Relaxed structures: P63/mmc SrCuAs(10-10) on I4/mmm BaO2(001)

2 cells of SrCuAs(10-10) on 5 of BaO2(001), with [0001] along [120]; the film is strained by −0.1% and −0.4% in the plane and +0.2% along its normal. The learned potential PET-MAD placed the film on the substrate, for up to three pairs of terminations. DFT then relaxed up to 6 Å on each side of the interface, with the rest of the substrate held and the rest of the film rigid, and the same atoms of each slab alone.

The interface (24 As, 30 Ba, 24 Cu, 60 O and 24 Sr atoms), relaxed in r2SCAN+rVV10:
162
Lattice="3.7904 7.5807 0 -7.5807 3.7904 0 0 0 56" pbc="T T F"
O -3.794 3.781 6.562
O -0.004 3.781 6.562
O -3.794 7.572 6.562
O -0.004 7.572 6.562
O 3.787 7.572 6.562
Ba -1.901 1.881 7.32
Ba -5.691 5.672 7.32
Ba -1.901 5.672 7.32
Ba 1.89 5.672 7.32
Ba -1.901 9.462 7.32
O -3.797 3.783 8.056
O -0.006 3.783 8.056
O -3.797 7.573 8.056
O -0.006 7.573 8.056
O 3.784 7.573 8.056
O -1.898 1.896 9.959
O -5.688 5.687 9.959
O -1.898 5.687 9.959
O 1.892 5.687 9.959
O -1.898 9.477 9.959
Ba -3.794 3.784 10.7
Ba -0.003 3.784 10.7
Ba -3.794 7.574 10.7
Ba -0.003 7.574 10.7
Ba 3.787 7.574 10.7
O -1.895 1.895 11.438
O -5.686 5.686 11.438
O -1.895 5.686 11.438
O 1.895 5.686 11.438
O -1.895 9.476 11.438
O 0 0 13.354
O -3.79 3.79 13.354
O 0 3.79 13.354
O -3.79 7.581 13.354
O 0 7.581 13.354
Ba -1.895 1.895 14.099
Ba -5.686 5.686 14.099
Ba -1.895 5.686 14.099
Ba 1.895 5.686 14.099
Ba -1.895 9.476 14.099
O 0 0 14.844
O -3.79 3.79 14.844
O 0 3.79 14.844
O -3.79 7.581 14.844
O 0 7.581 14.844
O -1.895 1.895 16.761
O -5.686 5.686 16.761
O -1.895 5.686 16.761
O 1.895 5.686 16.761
O -1.895 9.476 16.761
Ba 0 0 17.505
Ba -3.79 3.79 17.505
Ba 0 3.79 17.505
Ba -3.79 7.581 17.505
Ba 0 7.581 17.505
O -1.895 1.895 18.25
O -5.686 5.686 18.25
O -1.895 5.686 18.25
O 1.895 5.686 18.25
O -1.895 9.476 18.25
O 0 0 20.167
O -3.79 3.79 20.167
O 0 3.79 20.167
O -3.79 7.581 20.167
O 0 7.581 20.167
Ba -1.895 1.894 20.901
Ba -5.686 5.683 20.916
Ba -1.896 5.686 20.911
Ba 1.899 5.688 20.913
Ba -1.896 9.48 20.902
O -0.001 0.006 21.648
O -3.781 3.78 21.647
O -0.011 3.79 21.646
O -3.778 7.579 21.647
O -0.01 7.592 21.647
O -1.838 1.83 23.57
O 1.87 5.649 23.555
O -5.653 5.727 23.568
O -1.895 5.686 23.589
O -2.005 9.553 23.57
Ba -0.008 0.018 24.313
Ba -3.785 3.815 24.304
Ba 0.017 3.791 24.277
Ba -0.005 7.545 24.289
Ba -3.799 7.589 24.286
O 1.896 5.69 25.046
O -1.965 2.019 25.078
O -5.682 5.69 25.058
O -1.894 5.685 25.082
O -1.758 9.372 25.071
Cu -1.889 1.038 26.866
Cu -2.033 10.26 26.854
As 3.728 7.543 27.842
As -0.063 9.443 27.858
Sr -4.813 4.701 29.011
Sr 0.895 6.603 29.015
Sr -1.016 2.814 29.116
Sr -2.9 8.493 29.117
As 1.832 3.757 30.22
As -1.959 5.652 30.222
Cu 3.727 7.549 30.27
Cu -0.063 9.443 30.279
Cu -0.059 4.716 31.478
Cu -3.859 6.59 31.478
As 1.829 8.486 31.488
As -1.955 10.401 31.488
Sr 0.888 1.869 32.704
Sr -2.904 3.766 32.705
Sr 2.776 5.647 32.704
Sr -1.014 7.541 32.705
As -0.063 4.706 33.926
As -3.854 6.601 33.926
Cu 1.832 8.496 33.926
Cu -1.959 10.392 33.926
Cu 1.832 3.758 35.154
Cu -1.959 5.654 35.154
As 3.727 7.549 35.154
As -0.063 9.444 35.154
Sr -1.011 2.811 36.382
Sr -4.801 4.706 36.382
Sr 0.884 6.601 36.382
Sr -2.906 8.496 36.382
As 1.832 3.758 37.609
As -1.959 5.654 37.609
Cu 3.727 7.549 37.609
Cu -0.063 9.444 37.609
Cu -0.063 4.706 38.837
Cu -3.854 6.601 38.837
As 1.832 8.496 38.837
As -1.959 10.392 38.837
Sr 0.884 1.863 40.064
Sr -2.906 3.758 40.064
Sr 2.779 5.654 40.064
Sr -1.011 7.549 40.064
As -0.063 4.706 41.292
As -3.854 6.601 41.292
Cu 1.832 8.496 41.292
Cu -1.959 10.392 41.292
Cu 1.832 3.758 42.52
Cu -1.959 5.654 42.52
As 3.727 7.549 42.52
As -0.063 9.444 42.52
Sr -1.011 2.811 43.747
Sr -4.801 4.706 43.747
Sr 0.884 6.601 43.747
Sr -2.906 8.496 43.747
As 1.83 3.759 44.977
As -1.961 5.654 44.977
Cu 3.728 7.551 44.965
Cu -0.062 9.446 44.965
Cu -0.065 4.707 46.193
Cu -3.856 6.602 46.193
As 1.833 8.496 46.234
As -1.958 10.391 46.234
Sr 0.872 1.843 47.364
Sr -2.918 3.738 47.364
Sr 2.793 5.676 47.364
Sr -0.997 7.571 47.364
As -0.068 4.705 48.635
As -3.858 6.601 48.635
Cu 1.827 3.756 49.475
Cu -1.963 5.652 49.475

The strained slab of P63/mmc SrCuAs(10-10) alone (24 As, 24 Cu and 24 Sr atoms), relaxed in r2SCAN+rVV10:
72
Lattice="3.7904 7.5807 0 -7.5807 3.7904 0 0 0 35.84" pbc="T T F"
Cu 1.831 8.499 6.675
Cu -1.96 10.393 6.675
As 3.726 7.552 7.504
As -0.064 9.446 7.505
Sr -1.003 2.828 8.765
Sr -4.794 4.724 8.764
Sr 0.877 6.588 8.764
Sr -2.914 8.484 8.765
As 1.832 3.76 9.924
As -1.958 5.656 9.924
Cu 3.727 7.551 9.944
Cu -0.063 9.447 9.944
Cu -0.063 4.708 11.176
Cu -3.853 6.603 11.176
As 1.832 8.499 11.168
As -1.958 10.394 11.168
Sr 0.887 1.87 12.393
Sr -2.904 3.766 12.393
Sr 2.777 5.652 12.393
Sr -1.013 7.547 12.393
As -0.062 4.708 13.614
As -3.853 6.604 13.614
Cu 1.833 8.499 13.614
Cu -1.958 10.394 13.614
Cu 1.833 3.761 14.842
Cu -1.958 5.656 14.842
As 3.728 7.551 14.842
As -0.063 9.446 14.842
Sr -1.01 2.813 16.07
Sr -4.8 4.708 16.07
Sr 0.885 6.604 16.07
Sr -2.905 8.499 16.07
As 1.833 3.761 17.297
As -1.958 5.656 17.297
Cu 3.728 7.551 17.297
Cu -0.063 9.446 17.297
Cu -0.062 4.708 18.525
Cu -3.853 6.604 18.525
As 1.833 8.499 18.525
As -1.958 10.394 18.525
Sr 0.885 1.866 19.753
Sr -2.905 3.761 19.753
Sr 2.78 5.656 19.753
Sr -1.01 7.551 19.753
As -0.062 4.708 20.98
As -3.853 6.604 20.98
Cu 1.833 8.499 20.98
Cu -1.958 10.394 20.98
Cu 1.833 3.761 22.208
Cu -1.958 5.656 22.208
As 3.728 7.551 22.208
As -0.063 9.446 22.208
Sr -1.01 2.813 23.435
Sr -4.8 4.708 23.435
Sr 0.885 6.604 23.435
Sr -2.905 8.499 23.435
As 1.831 3.761 24.665
As -1.96 5.657 24.665
Cu 3.729 7.553 24.653
Cu -0.062 9.448 24.653
Cu -0.065 4.709 25.881
Cu -3.855 6.604 25.881
As 1.834 8.498 25.922
As -1.957 10.393 25.922
Sr 0.873 1.845 27.052
Sr -2.917 3.74 27.052
Sr 2.794 5.678 27.052
Sr -0.996 7.573 27.052
As -0.067 4.708 28.323
As -3.857 6.603 28.323
Cu 1.828 3.759 29.163
Cu -1.963 5.654 29.163
